Relaxed crystal structures

Zr3Te2 (I4/mmm), relaxed in LDA:
{"group": "I4/mmm", "cell": {"a": 3.689, "c": 17.429}, "sites": [["Zr", "2a", 0, 0, 0], ["Zr", "4e", 0, 0, 0.3997], ["Te", "4e", 0, 0, 0.1714]]}

ZrTe (Pnma), relaxed in r2SCAN:
{"group": "Pnma", "cell": {"a": 7.438, "b": 3.812, "c": 6.993}, "sites": [["Zr", "4c", 0.0076, 0.25, 0.1875], ["Te", "4c", 0.2087, 0.25, 0.5752]]}

Zr10Te11 (R3m), relaxed in r2SCAN:
{"group": "R3m", "cell": {"a": 3.828, "c": 125.763}, "sites": [["Zr", "3a", 0, 0, 0.0154], ["Zr", "3a", 0, 0, 0.046], ["Zr", "3a", 0, 0, 0.0766], ["Zr", "3a", 0, 0, 0.1073], ["Zr", "3a", 0, 0, 0.1383], ["Zr", "3a", 0, 0, 0.9848], ["Zr", "3a", 0, 0, 0.9542], ["Zr", "3a", 0, 0, 0.9236], ["Zr", "3a", 0, 0, 0.8929], ["Zr", "3a", 0, 0, 0.8619], ["Te", "3a", 0, 0, 0.6668], ["Te", "3a", 0, 0, 0.6974], ["Te", "3a", 0, 0, 0.728], ["Te", "3a", 0, 0, 0.7586], ["Te", "3a", 0, 0, 0.7892], ["Te", "3a", 0, 0, 0.6361], ["Te", "3a", 0, 0, 0.6055], ["Te", "3a", 0, 0, 0.5749], ["Te", "3a", 0, 0, 0.5444], ["Te", "3a", 0, 0, 0.4862], ["Te", "3a", 0, 0, 0.1807]]}

Zr19Te21 (P31m), relaxed in r2SCAN:
{"group": "P31m", "cell": {"a": 6.649, "c": 26.475}, "sites": [["Zr", "1a", 0, 0, 0], ["Zr", "1a", 0, 0, 0.134], ["Zr", "2b", "1/3", "2/3", 0.1369], ["Zr", "1a", 0, 0, 0.2823], ["Zr", "2b", "1/3", "2/3", 0.2818], ["Zr", "1a", 0, 0, 0.4276], ["Zr", "2b", "1/3", "2/3", 0.4277], ["Zr", "1a", 0, 0, 0.573], ["Zr", "2b", "1/3", "2/3", 0.5729], ["Zr", "1a", 0, 0, 0.7183], ["Zr", "2b", "1/3", "2/3", 0.7186], ["Zr", "1a", 0, 0, 0.8661], ["Zr", "2b", "1/3", "2/3", 0.8639], ["Te", "3c", 0.3452, 0, 0.0657], ["Te", "3c", 0.6684, 0, 0.2101], ["Te", "3c", 0.6663, 0, 0.355], ["Te", "3c", 0.6668, 0, 0.5003], ["Te", "3c", 0.6664, 0, 0.6455], ["Te", "3c", 0.6678, 0, 0.7907], ["Te", "3c", 0.6573, 0, 0.935]]}

Zr10Te11 (P3m1), no spin, relaxed in r2SCAN:
{"group": "P3m1", "cell": {"a": 3.828, "c": 41.948}, "sites": [["Te", "1a", 0, 0, 0], ["Zr", "1b", "1/3", "2/3", 0.0431], ["Te", "1c", "2/3", "1/3", 0.0916], ["Te", "1c", "2/3", "1/3", 0.1835], ["Te", "1c", "2/3", "1/3", 0.2752], ["Te", "1c", "2/3", "1/3", 0.3669], ["Te", "1c", "2/3", "1/3", 0.4588], ["Te", "1c", "2/3", "1/3", 0.5506], ["Te", "1c", "2/3", "1/3", 0.6425], ["Te", "1c", "2/3", "1/3", 0.7343], ["Zr", "1a", 0, 0, 0.1379], ["Zr", "1a", 0, 0, 0.2291], ["Zr", "1a", 0, 0, 0.321], ["Zr", "1a", 0, 0, 0.4128], ["Zr", "1a", 0, 0, 0.5046], ["Zr", "1a", 0, 0, 0.5965], ["Zr", "1a", 0, 0, 0.6886], ["Zr", "1a", 0, 0, 0.7809], ["Te", "1b", "1/3", "2/3", 0.8269], ["Zr", "1a", 0, 0, 0.8741], ["Te", "1c", "2/3", "1/3", 0.9177]]}

Zr10Te11 (R3m), no spin, relaxed in r2SCAN:
{"group": "R3m", "cell": {"a": 3.824, "c": 125.779}, "sites": [["Te", "3a", 0, 0, 0], ["Te", "3a", 0, 0, 0.0308], ["Te", "3a", 0, 0, 0.0616], ["Te", "3a", 0, 0, 0.0922], ["Te", "3a", 0, 0, 0.1229], ["Te", "3a", 0, 0, 0.1535], ["Te", "3a", 0, 0, 0.1842], ["Te", "3a", 0, 0, 0.2148], ["Te", "3a", 0, 0, 0.2455], ["Te", "3a", 0, 0, 0.2761], ["Te", "3a", 0, 0, 0.3066], ["Zr", "3a", 0, 0, 0.681], ["Zr", "3a", 0, 0, 0.3798], ["Zr", "3a", 0, 0, 0.4102], ["Zr", "3a", 0, 0, 0.4409], ["Zr", "3a", 0, 0, 0.4715], ["Zr", "3a", 0, 0, 0.5022], ["Zr", "3a", 0, 0, 0.5328], ["Zr", "3a", 0, 0, 0.5635], ["Zr", "3a", 0, 0, 0.5942], ["Zr", "3a", 0, 0, 0.6255]]}

Zr2Te (P4/nmm), relaxed in r2SCAN:
{"group": "P4/nmm", "origin": 2, "cell": {"a": 3.854, "c": 10.262}, "sites": [["Zr", "2c", 0.25, 0.25, 0.0605], ["Zr", "2c", 0.25, 0.25, 0.755], ["Te", "2c", 0.25, 0.25, 0.3613]]}

Zr19Te20 (R3m), relaxed in r2SCAN:
{"group": "R3m", "cell": {"a": 3.82, "c": 229.663}, "sites": [["Zr", "3a", 0, 0, 0.3412], ["Zr", "3a", 0, 0, 0.0252], ["Zr", "3a", 0, 0, 0.0419], ["Zr", "3a", 0, 0, 0.0587], ["Zr", "3a", 0, 0, 0.0755], ["Zr", "3a", 0, 0, 0.0923], ["Zr", "3a", 0, 0, 0.1091], ["Zr", "3a", 0, 0, 0.1259], ["Zr", "3a", 0, 0, 0.1427], ["Zr", "3a", 0, 0, 0.1595], ["Zr", "3a", 0, 0, 0.1762], ["Zr", "3a", 0, 0, 0.193], ["Zr", "3a", 0, 0, 0.2098], ["Zr", "3a", 0, 0, 0.2266], ["Zr", "3a", 0, 0, 0.2434], ["Zr", "3a", 0, 0, 0.2602], ["Zr", "3a", 0, 0, 0.277], ["Zr", "3a", 0, 0, 0.2938], ["Zr", "3a", 0, 0, 0.3108], ["Te", "3a", 0, 0, 0], ["Te", "3a", 0, 0, 0.6834], ["Te", "3a", 0, 0, 0.7002], ["Te", "3a", 0, 0, 0.717], ["Te", "3a", 0, 0, 0.7338], ["Te", "3a", 0, 0, 0.7505], ["Te", "3a", 0, 0, 0.7673], ["Te", "3a", 0, 0, 0.7841], ["Te", "3a", 0, 0, 0.8009], ["Te", "3a", 0, 0, 0.8177], ["Te", "3a", 0, 0, 0.8345], ["Te", "3a", 0, 0, 0.8513], ["Te", "3a", 0, 0, 0.8681], ["Te", "3a", 0, 0, 0.8849], ["Te", "3a", 0, 0, 0.9017], ["Te", "3a", 0, 0, 0.9185], ["Te", "3a", 0, 0, 0.9353], ["Te", "3a", 0, 0, 0.9521], ["Te", "3a", 0, 0, 0.9688], ["Te", "3a", 0, 0, 0.6521]]}

Zr19Te20 (R3m), relaxed in PBEsol:
{"group": "R3m", "cell": {"a": 3.746, "c": 227.964}, "sites": [["Zr", "3a", 0, 0, 0.3412], ["Zr", "3a", 0, 0, 0.0252], ["Zr", "3a", 0, 0, 0.042], ["Zr", "3a", 0, 0, 0.0589], ["Zr", "3a", 0, 0, 0.0757], ["Zr", "3a", 0, 0, 0.0926], ["Zr", "3a", 0, 0, 0.1095], ["Zr", "3a", 0, 0, 0.1263], ["Zr", "3a", 0, 0, 0.1432], ["Zr", "3a", 0, 0, 0.1601], ["Zr", "3a", 0, 0, 0.1769], ["Zr", "3a", 0, 0, 0.1938], ["Zr", "3a", 0, 0, 0.2107], ["Zr", "3a", 0, 0, 0.2275], ["Zr", "3a", 0, 0, 0.2444], ["Zr", "3a", 0, 0, 0.2613], ["Zr", "3a", 0, 0, 0.2781], ["Zr", "3a", 0, 0, 0.295], ["Zr", "3a", 0, 0, 0.3121], ["Te", "3a", 0, 0, -0.0002], ["Te", "3a", 0, 0, 0.6834], ["Te", "3a", 0, 0, 0.7003], ["Te", "3a", 0, 0, 0.7171], ["Te", "3a", 0, 0, 0.734], ["Te", "3a", 0, 0, 0.7508], ["Te", "3a", 0, 0, 0.7677], ["Te", "3a", 0, 0, 0.7846], ["Te", "3a", 0, 0, 0.8014], ["Te", "3a", 0, 0, 0.8183], ["Te", "3a", 0, 0, 0.8352], ["Te", "3a", 0, 0, 0.852], ["Te", "3a", 0, 0, 0.8689], ["Te", "3a", 0, 0, 0.8858], ["Te", "3a", 0, 0, 0.9026], ["Te", "3a", 0, 0, 0.9195], ["Te", "3a", 0, 0, 0.9364], ["Te", "3a", 0, 0, 0.9532], ["Te", "3a", 0, 0, 0.9701], ["Te", "3a", 0, 0, 0.6535]]}

Zr19Te20 (P63/mmc), relaxed in r2SCAN:
{"group": "P6_3/mmc", "cell": {"a": 3.818, "c": 153.174}, "sites": [["Zr", "2b", 0, 0, 0.25], ["Zr", "4e", 0, 0, 0.2248], ["Zr", "4e", 0, 0, 0.1996], ["Zr", "4e", 0, 0, 0.1744], ["Zr", "4e", 0, 0, 0.1492], ["Zr", "4e", 0, 0, 0.124], ["Zr", "4e", 0, 0, 0.0988], ["Zr", "4e", 0, 0, 0.0736], ["Zr", "4e", 0, 0, 0.0484], ["Zr", "4e", 0, 0, 0.0229], ["Te", "4f", "1/3", "2/3", 0.2374], ["Te", "4f", "1/3", "2/3", 0.2122], ["Te", "4f", "1/3", "2/3", 0.187], ["Te", "4f", "1/3", "2/3", 0.1618], ["Te", "4f", "1/3", "2/3", 0.1366], ["Te", "4f", "1/3", "2/3", 0.1114], ["Te", "4f", "1/3", "2/3", 0.0862], ["Te", "4f", "1/3", "2/3", 0.061], ["Te", "4f", "1/3", "2/3", 0.0359], ["Te", "4f", "1/3", "2/3", 0.989]]}

Zr19Te20 (Pm), relaxed in r2SCAN:
{"group": "Pm", "cell": {"a": 6.667, "b": 3.81, "c": 38.206, "beta": 90.07}, "sites": [["Zr", "1a", 0, 0, 0], ["Zr", "1a", 0.0491, 0, 0.0949], ["Zr", "1b", 0.464, 0.5, 0.0951], ["Zr", "1a", -0.0031, 0, 0.1972], ["Zr", "1b", 0.5097, 0.5, 0.1964], ["Zr", "1a", 0.0041, 0, 0.2978], ["Zr", "1b", 0.5035, 0.5, 0.298], ["Zr", "1a", 0.0045, 0, 0.3987], ["Zr", "1b", 0.5045, 0.5, 0.3987], ["Zr", "1a", 0.0052, 0, 0.4995], ["Zr", "1b", 0.5052, 0.5, 0.4995], ["Zr", "1a", 0.006, 0, 0.6003], ["Zr", "1b", 0.5059, 0.5, 0.6003], ["Zr", "1a", 0.0065, 0, 0.7012], ["Zr", "1b", 0.5068, 0.5, 0.7012], ["Zr", "1a", 0.0087, 0, 0.8021], ["Zr", "1b", 0.5061, 0.5, 0.8021], ["Zr", "1a", 0.0019, 0, 0.9037], ["Zr", "1b", 0.5148, 0.5, 0.9029], ["Te", "1a", 0.3538, 0, 0.0418], ["Te", "1b", 0.8291, 0.5, 0.0499], ["Te", "1a", 0.672, 0, 0.1446], ["Te", "1b", 0.1702, 0.5, 0.1493], ["Te", "1a", 0.6699, 0, 0.2477], ["Te", "1b", 0.1722, 0.5, 0.2474], ["Te", "1a", 0.672, 0, 0.3484], ["Te", "1b", 0.1717, 0.5, 0.3483], ["Te", "1a", 0.6725, 0, 0.4491], ["Te", "1b", 0.1726, 0.5, 0.4491], ["Te", "1a", 0.6733, 0, 0.5499], ["Te", "1b", 0.1733, 0.5, 0.5499], ["Te", "1a", 0.674, 0, 0.6507], ["Te", "1b", 0.174, 0.5, 0.6507], ["Te", "1a", 0.6749, 0, 0.7516], ["Te", "1b", 0.1746, 0.5, 0.7515], ["Te", "1a", 0.6761, 0, 0.8519], ["Te", "1b", 0.1749, 0.5, 0.8527], ["Te", "1a", 0.6684, 0, 0.9526], ["Te", "1b", 0.1853, 0.5, 0.9524]]}

Zr19Te20 (Pm), relaxed in r2SCAN:
{"group": "Pm", "cell": {"a": 6.739, "b": 3.806, "c": 37.989, "beta": 89.82}, "sites": [["Zr", "1a", 0, 0, 0], ["Zr", "1a", 0.0601, 0, 0.0956], ["Zr", "1b", 0.4555, 0.5, 0.0939], ["Zr", "1a", 0.9574, 0, 0.1959], ["Zr", "1b", 0.5576, 0.5, 0.1942], ["Zr", "1a", 0.0177, 0, 0.2975], ["Zr", "1b", 0.5008, 0.5, 0.2967], ["Zr", "1a", 0.0078, 0, 0.3982], ["Zr", "1b", 0.5087, 0.5, 0.3984], ["Zr", "1a", 0.0065, 0, 0.4993], ["Zr", "1b", 0.5065, 0.5, 0.4993], ["Zr", "1a", 0.0047, 0, 0.6003], ["Zr", "1b", 0.5047, 0.5, 0.6003], ["Zr", "1a", 0.0026, 0, 0.7014], ["Zr", "1b", 0.5032, 0.5, 0.7012], ["Zr", "1a", 0.0076, 0, 0.8021], ["Zr", "1b", 0.4938, 0.5, 0.803], ["Zr", "1a", 0.9518, 0, 0.9045], ["Zr", "1b", 0.5388, 0.5, 0.9048], ["Te", "1a", 0.354, 0, 0.0402], ["Te", "1b", 0.8334, 0.5, 0.0509], ["Te", "1a", 0.6778, 0, 0.1392], ["Te", "1b", 0.1811, 0.5, 0.1521], ["Te", "1a", 0.3413, 0, 0.244], ["Te", "1b", 0.8407, 0.5, 0.2501], ["Te", "1a", 0.3415, 0, 0.3481], ["Te", "1b", 0.8389, 0.5, 0.3477], ["Te", "1a", 0.3382, 0, 0.4488], ["Te", "1b", 0.8387, 0.5, 0.4488], ["Te", "1a", 0.3367, 0, 0.5498], ["Te", "1b", 0.8366, 0.5, 0.5498], ["Te", "1a", 0.3347, 0, 0.6507], ["Te", "1b", 0.8351, 0.5, 0.6507], ["Te", "1a", 0.3342, 0, 0.7515], ["Te", "1b", 0.8321, 0.5, 0.7519], ["Te", "1a", 0.3304, 0, 0.8549], ["Te", "1b", 0.8312, 0.5, 0.85], ["Te", "1a", 0.6504, 0, 0.958], ["Te", "1b", 0.1705, 0.5, 0.9491]]}
